Relaxed structures from a DFT study of the reaction Ga(CH3)2* → GaCH3* + CH3(g) (desorption of a radical) at a surface P atom on otherwise clean InP(110)

They can include metastable forms and reference structures, such as a clean host or a free molecule. Learned potentials proposed many of the starting structures, and made any amorphous part.

A slab (C3GaH21In30P30), relaxed in r2SCAN+rVV10 with the first 24 atoms held:
85
Lattice="12.4857 0 0 0 11.7716 0 0 0 27.5" pbc="T T F"
H 0 1.01 6
H 4.162 1.01 6
H 8.324 1.01 6
H 0 6.896 6
H 4.162 6.896 6
H 8.324 6.896 6
H 2.081 3.589 6.261
H 6.243 3.589 6.261
H 10.405 3.589 6.261
H 2.081 9.475 6.261
H 6.243 9.475 6.261
H 10.405 9.475 6.261
In 0 0 7.429
In 4.162 0 7.429
In 8.324 0 7.429
P 2.081 4.414 7.429
P 6.243 4.414 7.429
P 10.405 4.414 7.429
In 0 5.886 7.429
In 4.162 5.886 7.429
In 8.324 5.886 7.429
P 2.081 10.3 7.429
P 6.243 10.3 7.429
P 10.405 10.3 7.429
P -0.001 1.389 9.535
P 4.163 1.387 9.535
P 8.322 1.396 9.527
In 2.083 2.859 9.467
In 6.24 2.867 9.479
In 10.404 2.865 9.479
P 0 7.284 9.527
P 4.163 7.263 9.545
P 8.323 7.273 9.536
In 2.092 8.749 9.48
In 6.238 8.745 9.476
In 10.399 8.751 9.477
P 2.083 4.32 11.562
P 6.242 4.303 11.591
P 10.399 4.305 11.596
In 4.176 5.794 11.621
In 8.315 5.792 11.59
In 12.476 5.786 11.564
P 2.083 10.183 11.599
P 6.254 10.186 11.589
P 10.393 10.199 11.585
In 0.001 11.663 11.576
In 4.171 11.66 11.576
In 8.317 11.691 11.579
In 2.116 2.818 13.634
P 12.479 7.31 13.627
P 0.003 1.39 13.665
P 4.188 1.37 13.664
P 8.295 1.415 13.659
In 10.396 2.852 13.732
P 4.179 7.234 13.701
P 8.31 7.262 13.687
In 2.13 8.729 13.744
In 6.217 8.748 13.737
In 10.376 8.754 13.723
In 6.213 2.931 13.775
In 12.346 5.464 15.3
In 12.478 11.237 15.287
In 8.313 11.289 15.305
In 8.291 5.365 15.358
In 4.162 11.272 15.36
P 2.12 4.401 15.648
In 4.346 5.861 15.864
P 6.228 4.14 15.998
P 10.387 4.117 15.986
P 2.069 10.017 15.963
P 6.252 10.028 15.971
P 10.389 10.029 15.952
H 4.218 1.844 16.917
H 2.966 0.756 17.625
Ga 2.116 3.139 17.578
C 3.47 1.725 17.705
C 4.011 6.973 17.7
H 3.025 7.436 17.674
H 4.765 7.753 17.805
H 12.34 3.65 18.617
H 4.078 6.292 18.55
H 3.98 1.748 18.67
C 0.877 3.641 18.996
H 1.115 4.656 19.323
H 0.936 2.974 19.856

A slab (C3GaH21In30P30), relaxed in r2SCAN+rVV10 with the first 24 atoms held:
85
Lattice="12.4857 0 0 0 11.7716 0 0 0 27.5" pbc="T T F"
H 0 1.01 6
H 4.162 1.01 6
H 8.324 1.01 6
H 0 6.896 6
H 4.162 6.896 6
H 8.324 6.896 6
H 2.081 3.589 6.261
H 6.243 3.589 6.261
H 10.405 3.589 6.261
H 2.081 9.475 6.261
H 6.243 9.475 6.261
H 10.405 9.475 6.261
In 0 0 7.429
In 4.162 0 7.429
In 8.324 0 7.429
P 2.081 4.414 7.429
P 6.243 4.414 7.429
P 10.405 4.414 7.429
In 0 5.886 7.429
In 4.162 5.886 7.429
In 8.324 5.886 7.429
P 2.081 10.3 7.429
P 6.243 10.3 7.429
P 10.405 10.3 7.429
P -0.001 1.387 9.534
P 4.163 1.386 9.535
P 8.324 1.391 9.531
In 2.082 2.856 9.463
In 6.243 2.866 9.48
In 10.404 2.866 9.48
P 0 7.285 9.528
P 4.163 7.266 9.543
P 8.322 7.276 9.533
In 6.236 8.747 9.476
In 2.092 8.75 9.483
In 10.399 8.752 9.477
P 2.085 4.342 11.543
P 6.244 4.31 11.587
P 10.401 4.311 11.594
In 4.183 5.809 11.626
In 8.319 5.798 11.588
In 12.473 5.803 11.576
P 2.083 10.173 11.611
P 6.248 10.18 11.593
P 10.398 10.184 11.595
In 0 11.654 11.57
In 4.167 11.657 11.575
In 8.319 11.675 11.578
P -0.001 1.397 13.637
P 8.291 1.407 13.648
In 2.102 2.844 13.597
P 4.178 1.389 13.652
In 10.386 2.848 13.723
P 4.173 7.212 13.73
P 0.012 7.289 13.669
P 8.316 7.276 13.68
In 6.208 8.738 13.744
In 10.397 8.75 13.748
In 6.217 2.931 13.764
In 2.14 8.734 13.773
In 8.284 5.379 15.338
In 12.35 5.397 15.301
In 4.174 11.286 15.339
In 8.32 11.29 15.303
In 12.479 11.284 15.31
P 2.121 4.333 15.711
In 4.341 5.805 15.89
P 6.25 4.123 15.994
P 10.355 4.108 15.979
P 6.253 10.039 15.966
P 10.4 10.047 15.961
P 2.077 10.061 15.974
H 11.999 1.808 16.909
H 4.512 1.907 17.015
Ga 1.999 2.497 17.109
H 3.09 7.512 17.628
C 0.287 1.73 17.676
C 3.704 1.764 17.738
C 4.044 6.988 17.683
H 4.845 7.722 17.772
H 0.413 0.696 18.007
H 3.603 0.711 18.014
H 12.394 2.299 18.532
H 4.012 2.307 18.638
H 4.055 6.331 18.553

A slab (C2GaH18In30P30, net moment 1 μB), relaxed in r2SCAN+rVV10 with the first 24 atoms held:
81
Lattice="12.4857 0 0 0 11.7716 0 0 0 27.5" pbc="T T F"
H 0 1.01 6
H 4.162 1.01 6
H 8.324 1.01 6
H 0 6.896 6
H 4.162 6.896 6
H 8.324 6.896 6
H 2.081 3.589 6.261
H 6.243 3.589 6.261
H 10.405 3.589 6.261
H 2.081 9.475 6.261
H 6.243 9.475 6.261
H 10.405 9.475 6.261
In 0 0 7.429
In 4.162 0 7.429
In 8.324 0 7.429
P 2.081 4.414 7.429
P 6.243 4.414 7.429
P 10.405 4.414 7.429
In 0 5.886 7.429
In 4.162 5.886 7.429
In 8.324 5.886 7.429
P 2.081 10.3 7.429
P 6.243 10.3 7.429
P 10.405 10.3 7.429
P 0 1.379 9.545
P 4.173 1.39 9.533
P 8.312 1.392 9.533
In 2.085 2.853 9.466
In 6.242 2.875 9.48
In 10.401 2.855 9.475
P -0.001 7.312 9.495
P 8.317 7.26 9.549
In 2.112 8.747 9.472
In 6.243 8.751 9.488
In 10.376 8.752 9.474
P 4.172 7.256 9.555
In -0.001 5.802 11.503
P 2.08 4.328 11.555
P 6.243 4.305 11.593
P 10.404 4.327 11.573
In 4.18 5.797 11.644
In 8.305 5.8 11.636
P 6.244 10.149 11.637
P 2.125 10.194 11.579
P 10.363 10.206 11.577
In 0.005 11.618 11.567
In 4.196 11.684 11.586
In 8.289 11.692 11.591
P 12.481 7.496 13.444
In 2.086 2.836 13.631
P 0.005 1.35 13.659
P 4.193 1.419 13.665
P 8.297 1.431 13.673
In 10.414 2.837 13.657
In 2.215 8.755 13.722
In 10.268 8.764 13.715
In 6.24 2.987 13.799
P 4.16 7.124 13.8
P 8.318 7.141 13.788
In 6.233 8.643 13.778
In 0 5.686 15.059
In 12.479 11.188 15.288
In 4.178 11.285 15.307
In 8.3 11.287 15.304
P 1.918 4.246 15.789
P 10.636 4.2 15.858
In 4.291 5.691 16.008
In 8.176 5.651 15.995
P 2.103 10.022 15.952
P 6.241 10.025 15.961
P 10.37 10.018 15.953
P 6.193 4.018 16.083
Ga 0.065 3.003 16.584
H 2.877 7.375 17.636
H 1.016 0.914 17.743
C 3.872 6.94 17.726
H 11.709 0.89 17.795
H 4.607 7.744 17.766
C 0.114 1.518 17.857
H 3.936 6.337 18.632
H 0.136 1.961 18.857

A slab (C2GaH18In30P30, net moment 1 μB), relaxed in r2SCAN+rVV10 with the first 24 atoms held:
81
Lattice="12.4857 0 0 0 11.7716 0 0 0 27.5" pbc="T T F"
H 0 1.01 6
H 4.162 1.01 6
H 8.324 1.01 6
H 0 6.896 6
H 4.162 6.896 6
H 8.324 6.896 6
H 2.081 3.589 6.261
H 6.243 3.589 6.261
H 10.405 3.589 6.261
H 2.081 9.475 6.261
H 6.243 9.475 6.261
H 10.405 9.475 6.261
In 0 0 7.429
In 4.162 0 7.429
In 8.324 0 7.429
P 2.081 4.414 7.429
P 6.243 4.414 7.429
P 10.405 4.414 7.429
In 0 5.886 7.429
In 4.162 5.886 7.429
In 8.324 5.886 7.429
P 2.081 10.3 7.429
P 6.243 10.3 7.429
P 10.405 10.3 7.429
P 0.001 1.383 9.524
P 4.176 1.385 9.543
P 8.312 1.384 9.543
In 2.087 2.856 9.471
In 6.244 2.882 9.491
In 10.4 2.852 9.464
P 0.002 7.312 9.501
P 8.307 7.272 9.541
In 2.115 8.744 9.473
In 10.378 8.744 9.472
In 6.233 8.758 9.489
P 4.174 7.257 9.551
P 10.402 4.355 11.539
In 0.006 5.826 11.528
In 12.484 11.573 11.508
P 6.242 4.336 11.603
P 2.088 4.35 11.55
In 8.317 5.826 11.623
P 2.119 10.167 11.592
P 10.364 10.165 11.592
In 4.188 11.662 11.592
In 8.294 11.661 11.593
In 4.169 5.83 11.659
P 6.242 10.127 11.653
P 0 1.359 13.486
In 2.049 2.838 13.607
In 10.429 2.809 13.571
P 0.024 7.425 13.558
P 4.157 1.406 13.66
P 8.297 1.417 13.65
In 6.209 2.91 13.744
P 4.12 7.164 13.821
P 8.375 7.218 13.791
In 6.21 8.656 13.828
In 2.157 8.832 13.816
In 10.398 8.846 13.822
In 0.02 5.546 15.128
In 8.323 11.307 15.333
In 8.27 5.269 15.435
In 4.164 11.303 15.355
In 0.002 11.65 15.537
P 10.58 4.106 15.812
P 1.892 4.067 15.852
P 6.213 4.017 16.04
In 4.245 5.673 15.97
P 6.248 10.057 15.982
P 2.035 10.171 16.004
P 10.449 10.173 16.005
Ga 0.072 2.759 16.858
H 2.883 7.385 17.599
C 3.823 6.85 17.736
H 4.625 7.575 17.877
H 3.757 6.195 18.604
C 12.4 2.646 18.817
H 11.509 2.082 19.089
H 0.798 2.158 19.226
H 12.326 3.659 19.218
